Relaxed point defects in Zr5C4 (R-3m)

Each is one defect in a periodic cell, named by the atoms that it adds and removes. Nearby atoms may have rearranged, and its site needn't be the most stable one. Unless it was free, the lattice is the bulk crystal's, which may come from another functional.

Ir in place of one Zr atom (C36IrZr44, net moment 2.7 μB), relaxed in r2SCAN:
81
Lattice="-5.0222 -8.6987 0 10.0444 0 0 0 3.8661 13.4991" pbc="T T T"
Zr 0.003 -5.799 0.012
Zr -1.67 -2.896 0.008
Zr 1.676 -2.896 0.007
Zr 0.003 -0.004 0
C -3.346 -7.731 1.377
C 0.003 -7.728 1.365
C 3.352 -7.731 1.377
C -1.668 -4.831 1.369
C 1.674 -4.831 1.368
C 5.025 -4.833 1.369
C 0.003 -1.931 1.374
C 3.349 -1.93 1.363
C 6.701 -1.93 1.363
Zr 3.345 -3.869 2.642
Zr 6.706 -3.869 2.642
Zr 5.025 -0.956 2.641
Zr -1.676 -6.767 2.666
Zr 1.682 -6.767 2.666
Zr 5.025 -6.768 2.66
Zr 0.003 -3.859 2.665
Zr 1.673 -0.962 2.663
Zr 8.378 -0.962 2.664
C -3.347 -5.806 4.147
C 3.353 -5.806 4.147
C -1.665 -2.892 4.147
C 1.671 -2.892 4.147
C 5.025 -2.898 4.1
C 3.343 0.005 4.147
C 6.708 0.005 4.147
C 0.003 -5.799 4.158
C 0.003 0.002 4.17
Zr -1.679 -4.825 5.306
Zr 1.685 -4.825 5.306
Zr 5.025 -4.814 5.267
Zr 3.365 -1.94 5.266
Zr 6.686 -1.94 5.266
Zr 5.025 0.959 5.303
Zr 0.003 -1.906 5.356
Zr 1.654 0.955 5.356
Zr 8.397 0.955 5.356
Zr -3.393 -5.851 8.204
Zr 3.399 -5.851 8.204
Zr 0.003 -5.797 8.218
Zr 5.025 -2.898 8.192
Zr -1.65 -2.831 8.204
Zr 1.655 -2.831 8.204
Zr 3.282 -0.012 8.204
Zr 6.768 -0.012 8.204
Ir 0.002 0.001 8.287
C -1.68 -4.826 9.316
C 1.686 -4.826 9.316
C 5.025 0.958 9.317
C 5.025 -4.839 9.36
C 0.003 -1.935 9.38
C 3.345 -1.927 9.359
C 6.706 -1.927 9.359
C 1.68 0.97 9.381
C 8.37 0.97 9.381
Zr -3.345 -3.865 10.847
Zr 3.351 -3.865 10.847
Zr 0.003 -3.839 10.836
Zr -1.646 -0.951 10.833
Zr 1.652 -0.951 10.833
Zr 5.025 -0.964 10.847
Zr 0.003 1.906 10.833
Zr 3.33 1.923 10.836
Zr 6.721 1.923 10.836
C -1.676 -2.902 12.124
C 1.682 -2.902 12.124
C 5.025 -2.898 12.117
C 0.003 0.003 12.114
C 3.356 -0.001 12.124
C 6.695 -0.001 12.124
C 1.678 2.907 12.125
C 5.025 2.902 12.108
C 8.373 2.907 12.125
Zr -1.672 -4.83 13.495
Zr 1.678 -4.83 13.495
Zr -3.34 -1.93 13.496
Zr 3.346 -1.93 13.496
Zr 5.025 0.969 13.493

Ir in place of one C atom (C35IrZr45, net moment 2 μB), relaxed in r2SCAN:
81
Lattice="-5.0222 -8.6987 0 10.0444 0 0 0 3.8661 13.4991" pbc="T T T"
C 0 -7.728 1.346
C -1.67 -4.834 1.346
C 1.67 -4.834 1.346
C -3.347 -7.732 1.377
C 3.347 -7.732 1.377
C 5.022 -4.85 1.358
C 0 -1.932 1.374
C 3.333 -1.923 1.356
C 6.711 -1.923 1.356
Zr -1.667 -6.761 2.608
Zr 1.667 -6.761 2.608
Zr 5.022 -6.725 2.628
Zr 0 -3.872 2.606
Zr 3.353 -3.861 2.627
Zr 6.691 -3.861 2.627
Zr 1.709 -0.987 2.628
Zr 5.022 -0.973 2.627
Zr 8.336 -0.987 2.628
C -3.345 -5.76 4.09
C 0 -5.798 4.137
C 3.345 -5.76 4.09
C -1.706 -2.923 4.084
C 1.706 -2.923 4.084
C 5.022 -2.899 4.124
C 3.384 -0.014 4.091
C 6.66 -0.014 4.091
Ir 0 -0.008 4.807
Zr -1.707 -4.809 5.249
Zr 1.707 -4.809 5.249
Zr 5.022 -4.849 5.278
Zr 3.328 -1.925 5.28
Zr 6.716 -1.925 5.28
Zr 5.022 0.931 5.251
Zr 2.006 1.158 5.446
Zr 8.038 1.158 5.446
Zr 0 -2.328 5.454
Zr 0 -0.006 8.074
Zr -3.345 -5.783 8.236
Zr 0 -5.798 8.203
Zr 3.345 -5.783 8.236
Zr -1.69 -2.913 8.228
Zr 1.69 -2.913 8.228
Zr 5.022 -2.898 8.209
Zr 3.367 -0.005 8.235
Zr 6.678 -0.005 8.235
C 0 -1.927 9.346
C 1.669 0.964 9.342
C 8.376 0.964 9.342
C -1.669 -4.838 9.371
C 1.669 -4.838 9.371
C 5.022 -4.826 9.375
C 3.357 -1.937 9.376
C 6.688 -1.937 9.376
C 5.022 0.974 9.371
Zr 0 -3.859 10.839
Zr -1.662 -0.963 10.819
Zr 1.662 -0.963 10.819
Zr 0 1.921 10.83
Zr 3.344 1.932 10.846
Zr 6.701 1.932 10.846
Zr -3.351 -3.864 10.857
Zr 3.351 -3.864 10.857
Zr 5.022 -0.971 10.853
C -1.677 -2.9 12.122
C 1.677 -2.9 12.122
C 5.022 -2.9 12.13
C 0 0.004 12.11
C 3.348 0.001 12.127
C 6.697 0.001 12.127
C 1.672 2.899 12.125
C 5.022 2.898 12.123
C 8.372 2.899 12.125
Zr -1.671 -4.83 13.475
Zr 1.671 -4.83 13.475
Zr -3.341 -1.928 13.474
Zr 0 -1.931 13.47
Zr 3.341 -1.928 13.474
Zr 1.673 0.962 13.47
Zr 5.022 0.966 13.475
Zr 8.371 0.962 13.47
Zr 0 3.862 13.494
